Relaxed crystal structures

AgGe12Si16As3 (P1), relaxed in r2SCAN:
{"group": "P1", "cell": {"a": 6.808, "b": 10.411, "c": 10.423, "alpha": 81.84, "beta": 83.79, "gamma": 70.91}, "sites": [["Ag", "1a", -0.0252, -0.0101, 0.0018], ["Ge", "1a", 0.3517, 0.7992, 0.3486], ["Ge", "1a", 0.353, 0.6697, 0.7153], ["Ge", "1a", 0.3674, 0.2904, 0.8492], ["Ge", "1a", 0.4874, 0.1831, 0.4218], ["Ge", "1a", 0.4921, 0.5586, 0.3019], ["Ge", "1a", 0.5034, 0.0532, 0.791], ["Ge", "1a", 0.875, 0.6115, 0.9135], ["Ge", "1a", 0.86, 0.354, 0.656], ["Ge", "1a", 0.8789, 0.982, 0.7831], ["Ge", "1a", 0.9831, 0.3764, 0.8627], ["Ge", "1a", 0.9866, 0.1187, 0.5989], ["Ge", "1a", 0.9869, 0.501, 0.4854], ["Si", "1a", 0.3588, 0.0421, 0.5932], ["Si", "1a", 0.3499, 0.5452, 0.1033], ["Si", "1a", 0.3608, 0.168, 0.2159], ["Si", "1a", 0.362, 0.418, 0.4725], ["Si", "1a", 0.4858, 0.4318, 0.6734], ["Si", "1a", 0.4906, 0.8119, 0.5495], ["Si", "1a", 0.482, 0.3163, 0.0531], ["Si", "1a", 0.5027, 0.9307, 0.1799], ["Si", "1a", 0.8595, 0.7321, 0.5387], ["Si", "1a", 0.8632, 0.1042, 0.3976], ["Si", "1a", 0.8628, 0.8498, 0.1738], ["Si", "1a", 0.8695, 0.4753, 0.2844], ["Si", "1a", 0.9767, 0.8689, 0.3697], ["Si", "1a", 0.9763, 0.7538, 0.7344], ["Si", "1a", 0.9797, 0.6247, 0.1242], ["Si", "1a", 0.9879, 0.2478, 0.2368], ["As", "1a", 0.3644, 0.9239, 0.9778], ["As", "1a", 0.4882, 0.6827, 0.929], ["As", "1a", 0.8539, 0.2376, 0.0385]]}

CuGe12Si17P2 (P1), no spin, relaxed in r2SCAN:
{"group": "P1", "cell": {"a": 6.752, "b": 10.317, "c": 10.22, "alpha": 81.4, "beta": 83.59, "gamma": 70.86}, "sites": [["Cu", "1a", -0.0003, 0.0047, -0.0035], ["Ge", "1a", 0.3575, 0.7999, 0.3416], ["Ge", "1a", 0.3599, 0.6709, 0.7213], ["Ge", "1a", 0.3663, 0.2888, 0.8523], ["Ge", "1a", 0.4852, 0.1828, 0.4228], ["Ge", "1a", 0.4911, 0.5585, 0.2987], ["Ge", "1a", 0.4942, 0.0491, 0.8018], ["Ge", "1a", 0.8567, 0.6127, 0.9106], ["Ge", "1a", 0.8582, 0.3522, 0.6605], ["Ge", "1a", 0.8744, 0.9721, 0.8019], ["Ge", "1a", 0.9796, 0.3716, 0.8712], ["Ge", "1a", 0.9857, 0.1144, 0.6107], ["Ge", "1a", 0.9878, 0.5001, 0.4852], ["Si", "1a", 0.361, 0.0387, 0.5968], ["Si", "1a", 0.3594, 0.5471, 0.0949], ["Si", "1a", 0.3618, 0.1673, 0.2134], ["Si", "1a", 0.3631, 0.418, 0.473], ["Si", "1a", 0.4832, 0.4336, 0.6754], ["Si", "1a", 0.4903, 0.811, 0.5463], ["Si", "1a", 0.4973, 0.313, 0.0531], ["Si", "1a", 0.4987, 0.9335, 0.1651], ["Si", "1a", 0.8603, 0.7366, 0.529], ["Si", "1a", 0.8631, 0.1048, 0.4011], ["Si", "1a", 0.867, 0.8604, 0.1469], ["Si", "1a", 0.8674, 0.48, 0.2798], ["Si", "1a", 0.98, 0.8753, 0.353], ["Si", "1a", 0.9839, 0.7491, 0.732], ["Si", "1a", 0.988, 0.6262, 0.1144], ["Si", "1a", 0.9862, 0.2494, 0.2318], ["P", "1a", 0.3526, 0.9193, 0.9767], ["Si", "1a", 0.4806, 0.6936, 0.9286], ["P", "1a", 0.8601, 0.2256, 0.0399]]}

CuGe12Si16Sb3 (P1), relaxed in r2SCAN:
{"group": "P1", "cell": {"a": 6.882, "b": 10.495, "c": 10.528, "alpha": 81.86, "beta": 83.76, "gamma": 70.78}, "sites": [["Cu", "1a", -0.0418, -0.0176, -0.0034], ["Ge", "1a", 0.3518, 0.7984, 0.3492], ["Ge", "1a", 0.3502, 0.6703, 0.7016], ["Ge", "1a", 0.3681, 0.295, 0.8425], ["Ge", "1a", 0.4898, 0.1852, 0.4218], ["Ge", "1a", 0.49, 0.5566, 0.305], ["Ge", "1a", 0.5068, 0.061, 0.7822], ["Ge", "1a", 0.8961, 0.6079, 0.909], ["Ge", "1a", 0.8595, 0.3573, 0.6506], ["Ge", "1a", 0.8805, 0.9795, 0.7898], ["Ge", "1a", 0.9904, 0.3772, 0.853], ["Ge", "1a", 0.989, 0.1173, 0.6057], ["Ge", "1a", 0.9865, 0.5034, 0.482], ["Si", "1a", 0.3605, 0.0448, 0.5894], ["Si", "1a", 0.34, 0.5364, 0.1136], ["Si", "1a", 0.3585, 0.1668, 0.2232], ["Si", "1a", 0.3608, 0.4174, 0.4731], ["Si", "1a", 0.4868, 0.4339, 0.6685], ["Si", "1a", 0.4907, 0.8145, 0.5457], ["Si", "1a", 0.4593, 0.3139, 0.055], ["Si", "1a", 0.503, 0.9329, 0.1891], ["Si", "1a", 0.8577, 0.735, 0.5335], ["Si", "1a", 0.864, 0.1031, 0.4055], ["Si", "1a", 0.8641, 0.8565, 0.1657], ["Si", "1a", 0.865, 0.4775, 0.2837], ["Si", "1a", 0.9775, 0.8712, 0.365], ["Si", "1a", 0.9779, 0.7555, 0.7282], ["Si", "1a", 0.9756, 0.6267, 0.1244], ["Si", "1a", 0.991, 0.2463, 0.2488], ["Sb", "1a", 0.3334, 0.9418, 0.9792], ["Sb", "1a", 0.4909, 0.6729, 0.9258], ["Sb", "1a", 0.8561, 0.223, 0.0369]]}
